Relaxed structures from a DFT study of the reaction C2H4(g) → C2H4* (addition to dangling bonds; one C atom bonds to each site) at an atom of a step's edge and the lower terrace's nearest (bare C and bare Si) on otherwise H-covered 4H-SiC(0001) with bilayer steps

They can include metastable forms and reference structures, such as a clean host or a free molecule. Learned potentials proposed many of the starting structures, and made any amorphous part.

A slab (C80H62Si80), relaxed in r2SCAN+rVV10 with the first 96 atoms held:
222
Lattice="12.2996 0 0 0 21.3035 0 0 0 22.5" pbc="T T F"
H 0 1.775 6
H 3.075 1.775 6
H 6.15 1.775 6
H 9.225 1.775 6
H 1.537 4.438 6
H 4.612 4.438 6
H 7.687 4.438 6
H 10.762 4.438 6
H 0 7.101 6
H 3.075 7.101 6
H 6.15 7.101 6
H 9.225 7.101 6
H 1.537 9.764 6
H 4.612 9.764 6
H 7.687 9.764 6
H 10.762 9.764 6
H 0 12.427 6
H 3.075 12.427 6
H 6.15 12.427 6
H 9.225 12.427 6
H 1.537 15.09 6
H 4.612 15.09 6
H 7.687 15.09 6
H 10.762 15.09 6
H 0 17.753 6
H 3.075 17.753 6
H 6.15 17.753 6
H 9.225 17.753 6
H 1.537 20.416 6
H 4.612 20.416 6
H 7.687 20.416 6
H 10.762 20.416 6
C 0 1.775 7.08
C 3.075 1.775 7.08
C 6.15 1.775 7.08
C 9.225 1.775 7.08
C 1.537 4.438 7.08
C 4.612 4.438 7.08
C 7.687 4.438 7.08
C 10.762 4.438 7.08
C 0 7.101 7.08
C 3.075 7.101 7.08
C 6.15 7.101 7.08
C 9.225 7.101 7.08
C 1.537 9.764 7.08
C 4.612 9.764 7.08
C 7.687 9.764 7.08
C 10.762 9.764 7.08
C 0 12.427 7.08
C 3.075 12.427 7.08
C 6.15 12.427 7.08
C 9.225 12.427 7.08
C 1.537 15.09 7.08
C 4.612 15.09 7.08
C 7.687 15.09 7.08
C 10.762 15.09 7.08
C 0 17.753 7.08
C 3.075 17.753 7.08
C 6.15 17.753 7.08
C 9.225 17.753 7.08
C 1.537 20.416 7.08
C 4.612 20.416 7.08
C 7.687 20.416 7.08
C 10.762 20.416 7.08
Si 0 0 7.707
Si 3.075 0 7.707
Si 6.15 0 7.707
Si 9.225 0 7.707
Si 1.537 2.663 7.707
Si 4.612 2.663 7.707
Si 7.687 2.663 7.707
Si 10.762 2.663 7.707
Si 0 5.326 7.707
Si 3.075 5.326 7.707
Si 6.15 5.326 7.707
Si 9.225 5.326 7.707
Si 1.537 7.989 7.707
Si 4.612 7.989 7.707
Si 7.687 7.989 7.707
Si 10.762 7.989 7.707
Si 0 10.652 7.707
Si 3.075 10.652 7.707
Si 6.15 10.652 7.707
Si 9.225 10.652 7.707
Si 1.537 13.315 7.707
Si 4.612 13.315 7.707
Si 7.687 13.315 7.707
Si 10.762 13.315 7.707
Si 0 15.978 7.707
Si 3.075 15.978 7.707
Si 6.15 15.978 7.707
Si 9.225 15.978 7.707
Si 1.537 18.641 7.707
Si 4.612 18.641 7.707
Si 7.687 18.641 7.707
Si 10.762 18.641 7.707
C 0 0.007 9.546
C 3.075 0.008 9.546
C 6.15 0.008 9.546
C 9.225 0.007 9.546
C 1.537 2.651 9.578
C 4.612 2.652 9.579
C 7.687 2.651 9.578
C 10.762 2.65 9.578
C -0.001 5.298 9.601
C 3.074 5.3 9.603
C 6.15 5.299 9.602
C 9.224 5.298 9.601
C 1.536 7.968 9.603
C 4.613 7.964 9.597
C 7.687 7.97 9.603
C 10.762 7.969 9.603
C 0 10.645 9.609
C 3.071 10.633 9.601
C 6.151 10.647 9.606
C 9.224 10.645 9.608
C 1.538 13.32 9.605
C 4.619 13.322 9.602
C 7.688 13.321 9.595
C 10.763 13.321 9.595
C 0.001 15.994 9.6
C 3.076 15.994 9.601
C 6.15 15.995 9.6
C 9.225 15.995 9.6
C 1.538 18.677 9.649
C 4.613 18.677 9.649
C 7.687 18.677 9.649
C 10.762 18.677 9.649
Si 0 1.758 10.172
Si 3.075 1.758 10.172
Si 6.149 1.758 10.172
Si 9.224 1.757 10.172
Si 1.537 4.402 10.231
Si 4.612 4.404 10.231
Si 7.687 4.402 10.231
Si 10.762 4.402 10.23
Si -0.001 7.067 10.235
Si 3.074 7.07 10.238
Si 6.15 7.069 10.238
Si 9.224 7.067 10.234
Si 1.534 9.742 10.246
Si 7.686 9.746 10.245
Si 10.761 9.745 10.244
Si 4.613 9.755 10.236
Si 3.083 12.414 10.191
Si 6.155 12.426 10.216
Si 9.225 12.429 10.206
Si 12.297 12.427 10.211
Si 1.539 15.103 10.22
Si 4.613 15.103 10.22
Si 7.688 15.1 10.214
Si 10.763 15.101 10.214
Si 0 17.772 10.245
Si 3.075 17.773 10.245
Si 6.15 17.772 10.245
Si 9.225 17.772 10.245
Si 1.538 20.498 10.258
Si 4.612 20.498 10.258
Si 7.687 20.498 10.258
Si 10.762 20.497 10.258
H 6.157 12.453 11.706
H 9.227 12.464 11.698
H 12.289 12.461 11.702
H 1.537 15.101 11.709
H 4.613 15.1 11.709
H 7.688 15.094 11.704
H 10.763 15.093 11.704
H 0 17.735 11.736
H 3.075 17.736 11.736
H 6.15 17.736 11.736
H 9.225 17.736 11.736
C -0.001 1.589 12.048
C 3.075 1.591 12.048
C 6.149 1.591 12.048
C 9.224 1.589 12.048
C 1.536 4.295 12.118
C 4.611 4.3 12.119
C 7.687 4.295 12.118
C 10.761 4.295 12.117
C 3.068 6.995 12.128
C 6.153 6.995 12.127
C 9.224 6.995 12.121
C 12.297 6.995 12.122
C 4.606 9.524 12.063
C 1.528 9.645 12.12
C 7.69 9.645 12.12
C 10.759 9.638 12.119
Si 1.537 0.522 12.347
Si 4.612 0.522 12.348
Si 7.686 0.522 12.347
Si 10.762 0.521 12.347
H 1.527 10.663 12.535
H 7.697 10.66 12.54
H 10.759 10.653 12.541
Si 3.074 3.367 12.72
Si 6.149 3.367 12.72
Si 9.224 3.365 12.72
Si 12.298 3.365 12.72
Si 1.532 6.087 12.738
Si 4.611 6.094 12.739
Si 7.69 6.087 12.738
Si 10.761 6.088 12.735
Si 3.064 8.791 12.759
Si 6.153 8.79 12.758
Si 9.223 8.772 12.75
Si 12.295 8.773 12.751
H 1.538 21.204 13.699
H 4.612 21.205 13.699
H 7.686 21.204 13.699
H 10.762 21.203 13.698
H 3.074 3.353 14.21
H 6.149 3.353 14.21
H 9.224 3.352 14.21
H 12.298 3.351 14.21
H 1.528 6.092 14.23
H 4.611 6.097 14.23
H 7.694 6.092 14.229
H 10.76 6.095 14.226
H 3.075 8.794 14.248
H 6.141 8.795 14.247
H 9.223 8.773 14.241
H 12.295 8.773 14.241

A slab (C82H66Si80), relaxed in r2SCAN+rVV10 with the first 96 atoms held:
228
Lattice="12.2996 0 0 0 21.3035 0 0 0 22.5" pbc="T T F"
H 0 1.775 6
H 3.075 1.775 6
H 6.15 1.775 6
H 9.225 1.775 6
H 1.537 4.438 6
H 4.612 4.438 6
H 7.687 4.438 6
H 10.762 4.438 6
H 0 7.101 6
H 3.075 7.101 6
H 6.15 7.101 6
H 9.225 7.101 6
H 1.537 9.764 6
H 4.612 9.764 6
H 7.687 9.764 6
H 10.762 9.764 6
H 0 12.427 6
H 3.075 12.427 6
H 6.15 12.427 6
H 9.225 12.427 6
H 1.537 15.09 6
H 4.612 15.09 6
H 7.687 15.09 6
H 10.762 15.09 6
H 0 17.753 6
H 3.075 17.753 6
H 6.15 17.753 6
H 9.225 17.753 6
H 1.537 20.416 6
H 4.612 20.416 6
H 7.687 20.416 6
H 10.762 20.416 6
C 0 1.775 7.08
C 3.075 1.775 7.08
C 6.15 1.775 7.08
C 9.225 1.775 7.08
C 1.537 4.438 7.08
C 4.612 4.438 7.08
C 7.687 4.438 7.08
C 10.762 4.438 7.08
C 0 7.101 7.08
C 3.075 7.101 7.08
C 6.15 7.101 7.08
C 9.225 7.101 7.08
C 1.537 9.764 7.08
C 4.612 9.764 7.08
C 7.687 9.764 7.08
C 10.762 9.764 7.08
C 0 12.427 7.08
C 3.075 12.427 7.08
C 6.15 12.427 7.08
C 9.225 12.427 7.08
C 1.537 15.09 7.08
C 4.612 15.09 7.08
C 7.687 15.09 7.08
C 10.762 15.09 7.08
C 0 17.753 7.08
C 3.075 17.753 7.08
C 6.15 17.753 7.08
C 9.225 17.753 7.08
C 1.537 20.416 7.08
C 4.612 20.416 7.08
C 7.687 20.416 7.08
C 10.762 20.416 7.08
Si 0 0 7.707
Si 3.075 0 7.707
Si 6.15 0 7.707
Si 9.225 0 7.707
Si 1.537 2.663 7.707
Si 4.612 2.663 7.707
Si 7.687 2.663 7.707
Si 10.762 2.663 7.707
Si 0 5.326 7.707
Si 3.075 5.326 7.707
Si 6.15 5.326 7.707
Si 9.225 5.326 7.707
Si 1.537 7.989 7.707
Si 4.612 7.989 7.707
Si 7.687 7.989 7.707
Si 10.762 7.989 7.707
Si 0 10.652 7.707
Si 3.075 10.652 7.707
Si 6.15 10.652 7.707
Si 9.225 10.652 7.707
Si 1.537 13.315 7.707
Si 4.612 13.315 7.707
Si 7.687 13.315 7.707
Si 10.762 13.315 7.707
Si 0 15.978 7.707
Si 3.075 15.978 7.707
Si 6.15 15.978 7.707
Si 9.225 15.978 7.707
Si 1.537 18.641 7.707
Si 4.612 18.641 7.707
Si 7.687 18.641 7.707
Si 10.762 18.641 7.707
C 0 0.007 9.546
C 3.075 0.007 9.546
C 6.15 0.007 9.546
C 9.225 0.007 9.546
C 1.537 2.65 9.578
C 4.612 2.651 9.579
C 7.687 2.65 9.578
C 10.762 2.65 9.578
C 0 5.298 9.601
C 3.074 5.298 9.602
C 6.15 5.298 9.602
C 9.225 5.298 9.601
C 1.536 7.968 9.603
C 4.613 7.963 9.597
C 7.687 7.97 9.604
C 10.762 7.969 9.603
C 0 10.645 9.609
C 3.072 10.634 9.602
C 6.151 10.647 9.607
C 9.224 10.645 9.609
C 1.535 13.321 9.602
C 4.618 13.323 9.601
C 7.688 13.321 9.596
C 10.763 13.321 9.595
C 0.001 15.994 9.601
C 3.075 15.994 9.601
C 6.151 15.995 9.6
C 9.225 15.995 9.6
C 1.538 18.677 9.65
C 4.612 18.677 9.65
C 7.688 18.677 9.649
C 10.762 18.677 9.649
Si 0 1.757 10.172
Si 3.075 1.758 10.172
Si 6.15 1.758 10.172
Si 9.225 1.757 10.172
Si 1.537 4.402 10.231
Si 4.612 4.403 10.231
Si 7.687 4.402 10.231
Si 10.762 4.401 10.23
Si -0.001 7.067 10.235
Si 3.074 7.069 10.237
Si 6.15 7.068 10.237
Si 9.224 7.067 10.235
Si 1.536 9.742 10.247
Si 7.687 9.745 10.245
Si 10.762 9.745 10.244
Si 4.612 9.753 10.234
Si 3.079 12.417 10.199
Si 6.153 12.427 10.216
Si 9.225 12.429 10.206
Si 12.298 12.427 10.21
Si 1.539 15.101 10.218
Si 4.614 15.103 10.215
Si 7.688 15.1 10.214
Si 10.763 15.1 10.214
Si 0 17.772 10.245
Si 3.075 17.772 10.245
Si 6.151 17.772 10.245
Si 9.225 17.772 10.244
Si 1.538 20.498 10.258
Si 4.612 20.498 10.258
Si 7.687 20.497 10.258
Si 10.762 20.497 10.257
H 6.151 12.454 11.707
H 9.227 12.464 11.698
H 12.292 12.462 11.702
H 1.54 15.096 11.709
H 4.617 15.106 11.706
H 7.687 15.094 11.705
H 10.762 15.092 11.704
H 0 17.736 11.737
H 3.076 17.733 11.737
H 6.151 17.735 11.736
H 9.224 17.735 11.736
C 0 1.588 12.048
C 3.075 1.59 12.048
C 6.149 1.59 12.048
C 9.225 1.588 12.048
C 1.536 4.294 12.118
C 4.612 4.298 12.119
C 7.688 4.294 12.118
C 10.762 4.296 12.118
C 3.068 6.992 12.126
C 6.155 6.991 12.127
C 9.225 6.995 12.122
C 12.298 6.996 12.123
C 4.609 9.51 12.06
C 1.531 9.644 12.122
C 7.69 9.644 12.121
C 10.76 9.638 12.119
Si 1.538 0.522 12.348
Si 4.612 0.522 12.347
Si 7.687 0.521 12.347
Si 10.762 0.52 12.347
H 1.54 10.662 12.538
H 7.696 10.66 12.54
H 10.759 10.654 12.54
Si -0.001 3.364 12.72
Si 3.075 3.366 12.72
Si 6.149 3.366 12.72
Si 9.225 3.364 12.72
Si 1.532 6.086 12.738
Si 4.611 6.092 12.738
Si 7.692 6.085 12.738
Si 10.762 6.088 12.735
Si 3.064 8.787 12.76
Si 6.156 8.784 12.758
Si 9.225 8.772 12.751
Si 12.297 8.774 12.751
H 3.802 13.427 13.307
H 1.538 21.206 13.699
H 4.612 21.204 13.698
H 7.687 21.205 13.699
H 10.762 21.203 13.698
C 3.386 12.723 14.018
H 3.074 3.353 14.21
H 6.15 3.353 14.21
H 9.225 3.351 14.21
H 12.298 3.351 14.21
H 1.53 6.092 14.229
H 4.611 6.096 14.229
H 7.695 6.091 14.23
H 10.761 6.095 14.227
H 3.075 8.773 14.248
H 6.141 8.795 14.248
H 9.223 8.775 14.241
H 12.295 8.775 14.242
H 2.325 12.813 14.224
H 5.202 11.732 14.413
C 4.14 11.81 14.616
H 3.731 11.11 15.334
